Relaxed crystal structures

Li2Ca2MgO4 (R-3m), relaxed in r2SCAN:
{"group": "R-3m", "cell": {"a": 3.214, "c": 32.975}, "sites": [["Mg", "3a", 0, 0, 0], ["Ca", "6c", 0, 0, 0.2544], ["Li", "6c", 0, 0, 0.1836], ["O", "6c", 0, 0, 0.1246], ["O", "6c", 0, 0, 0.369]]}

Li6Ca3Mg2O8 (R-3m), relaxed in r2SCAN:
{"group": "R-3m", "cell": {"a": 3.229, "c": 63.557}, "sites": [["Ca", "3a", 0, 0, 0], ["Ca", "6c", 0, 0, 0.2517], ["Mg", "6c", 0, 0, 0.3742], ["Li", "6c", 0, 0, 0.1149], ["Li", "6c", 0, 0, 0.4688], ["Li", "6c", 0, 0, 0.177], ["O", "6c", 0, 0, 0.311], ["O", "6c", 0, 0, 0.0593], ["O", "6c", 0, 0, 0.4375], ["O", "6c", 0, 0, 0.1459]]}

Li4CaMgO4 (P-3m1), relaxed in r2SCAN:
{"group": "P-3m1", "cell": {"a": 3.204, "c": 21.073}, "sites": [["O", "1a", 0, 0, 0], ["Mg", "2d", "1/3", "2/3", 0.0561], ["O", "2d", "1/3", "2/3", 0.8881], ["Ca", "2c", 0, 0, 0.1797], ["O", "2d", "1/3", "2/3", 0.2478], ["Li", "2d", "1/3", "2/3", 0.7196], ["Li", "2d", "1/3", "2/3", 0.3425], ["O", "2d", "1/3", "2/3", 0.6258], ["Li", "2c", 0, 0, 0.4057], ["Li", "2d", "1/3", "2/3", 0.5315], ["O", "1b", 0, 0, 0.5]]}

Li6Ca3Mg2O8 (R3m), relaxed in r2SCAN:
{"group": "R3m", "cell": {"a": 3.229, "c": 63.581}, "sites": [["Ca", "3a", 0, 0, 0.2517], ["Ca", "3a", 0, 0, 0.6298], ["Ca", "3a", 0, 0, 0.7484], ["Mg", "3a", 0, 0, 0.0039], ["Mg", "3a", 0, 0, 0.3743], ["Li", "3a", 0, 0, 0.115], ["Li", "3a", 0, 0, 0.8851], ["Li", "3a", 0, 0, 0.4689], ["Li", "3a", 0, 0, 0.5313], ["Li", "3a", 0, 0, 0.1771], ["Li", "3a", 0, 0, 0.823], ["O", "3a", 0, 0, 0.5626], ["O", "3a", 0, 0, 0.9407], ["O", "3a", 0, 0, 0.3188], ["O", "3a", 0, 0, 0.6891], ["O", "3a", 0, 0, 0.0594], ["O", "3a", 0, 0, 0.4375], ["O", "3a", 0, 0, 0.146], ["O", "3a", 0, 0, 0.8542]]}
